Relaxed structures: P-3m1 SrMg2N2(10-11) on P63mc CdSe(11-20)

4 cells of SrMg2N2(10-11) on 2 of CdSe(11-20), with [1-210] along [1-100]; the film is strained by +4.0% and −0.2% in the plane and −1.1% along its normal. The learned potential PET-MAD placed the film on the substrate, for up to three pairs of terminations. DFT then relaxed up to 6 Å on each side of the interface, with the rest of the substrate held and the rest of the film rigid, and the same atoms of each slab alone.

The strained slab of P-3m1 SrMg2N2(10-11) alone (56 Mg, 56 N and 28 Sr atoms), relaxed in r2SCAN+rVV10:
140
Lattice="0 7.4971 0 -14.0974 0 0 0 0 32" pbc="T T F"
Mg -8.462 0.357 7.106
Mg -1.413 2.231 7.106
Mg -8.462 4.105 7.106
Mg -1.414 5.98 7.106
Sr -5.334 0.36 7.554
N -0.492 0.356 7.56
Sr -12.379 2.234 7.553
N -7.541 2.231 7.56
Sr -5.333 4.109 7.553
N -0.492 4.106 7.56
Sr -12.384 5.982 7.554
N -7.541 5.979 7.56
N -10.405 0.357 7.985
N -3.356 2.232 7.985
N -10.405 4.105 7.985
N -3.356 5.98 7.985
Mg -2.438 0.357 8.62
Mg -9.485 2.231 8.62
Mg -2.437 4.106 8.62
Mg -9.487 5.98 8.619
Mg -14.054 0.359 9.63
Mg -7.005 2.233 9.63
Mg -14.054 4.106 9.63
Mg -7.006 5.981 9.63
N -6.044 0.358 10.263
N -13.093 2.233 10.263
N -6.044 4.107 10.263
N -13.093 5.981 10.263
Sr -11.086 0.358 10.485
Sr -4.036 2.232 10.485
Sr -11.085 4.106 10.485
Sr -4.037 5.98 10.485
N -1.922 0.358 10.668
N -8.97 2.232 10.669
N -1.922 4.107 10.669
N -8.971 5.981 10.668
Mg -8.033 0.358 11.277
Mg -0.984 2.232 11.277
Mg -8.033 4.107 11.277
Mg -0.984 5.981 11.277
Mg -5.62 0.36 12.422
Mg -12.669 2.234 12.422
Mg -5.62 4.108 12.422
Mg -12.669 5.983 12.422
N -11.718 0.356 13.076
N -4.669 2.231 13.076
N -11.718 4.105 13.076
N -4.669 5.979 13.076
Sr -2.609 0.356 13.232
Sr -9.658 2.231 13.232
Sr -2.609 4.105 13.232
Sr -9.658 5.979 13.232
N -7.599 0.359 13.388
N -0.55 2.234 13.388
N -7.599 4.108 13.388
N -0.55 5.982 13.388
Mg -13.694 0.356 14.043
Mg -6.646 2.23 14.043
Mg -13.694 4.105 14.043
Mg -6.646 5.979 14.043
Mg -11.293 0.36 15.191
Mg -4.244 2.234 15.191
Mg -11.293 4.108 15.191
Mg -4.244 5.983 15.191
N -3.293 0.356 15.846
N -10.341 2.231 15.846
N -3.293 4.105 15.846
N -10.341 5.979 15.846
Sr -8.281 0.356 16.002
Sr -1.233 2.231 16.002
Sr -8.281 4.105 16.002
Sr -1.233 5.979 16.002
N -13.271 0.359 16.157
N -6.222 2.234 16.157
N -13.271 4.108 16.157
N -6.222 5.982 16.157
Mg -5.269 0.356 16.813
Mg -12.318 2.23 16.813
Mg -5.269 4.105 16.813
Mg -12.318 5.979 16.813
Mg -2.868 0.36 17.96
Mg -9.916 2.234 17.96
Mg -2.868 4.108 17.96
Mg -9.916 5.983 17.96
N -8.965 0.356 18.615
N -1.916 2.231 18.615
N -8.965 4.105 18.615
N -1.916 5.979 18.615
Sr -13.954 0.356 18.771
Sr -6.905 2.231 18.771
Sr -13.954 4.105 18.771
Sr -6.905 5.979 18.771
N -4.846 0.359 18.926
N -11.895 2.234 18.926
N -4.846 4.108 18.926
N -11.895 5.982 18.926
Mg -10.942 0.356 19.582
Mg -3.893 2.23 19.582
Mg -10.942 4.105 19.582
Mg -3.893 5.979 19.582
Mg -8.531 0.357 20.724
Mg -1.482 2.231 20.724
Mg -8.531 4.106 20.724
Mg -1.482 5.98 20.724
N -0.541 0.356 21.332
N -7.59 2.231 21.332
N -0.541 4.105 21.332
N -7.59 5.979 21.332
Sr -5.478 0.355 21.519
Sr -12.527 2.23 21.519
Sr -5.478 4.104 21.519
Sr -12.527 5.978 21.519
N -10.507 0.358 21.734
N -3.458 2.232 21.734
N -10.507 4.106 21.734
N -3.458 5.981 21.734
Mg -2.503 0.358 22.377
Mg -9.552 2.232 22.377
Mg -2.503 4.106 22.377
Mg -9.552 5.98 22.377
Mg -0.025 0.352 23.388
Mg -7.074 2.227 23.388
Mg -0.025 4.101 23.388
Mg -7.074 5.975 23.388
N -6.166 0.352 24.029
N -13.214 2.226 24.029
N -6.166 4.101 24.029
N -13.214 5.975 24.029
Sr -11.221 0.361 24.461
N -1.978 0.352 24.45
N -9.027 2.227 24.45
Sr -4.173 2.235 24.461
Sr -11.221 4.109 24.461
N -1.978 4.101 24.45
N -9.027 5.975 24.45
Sr -4.173 5.984 24.461
Mg -8.104 0.352 24.916
Mg -1.056 2.227 24.916
Mg -8.104 4.101 24.916
Mg -1.056 5.975 24.916
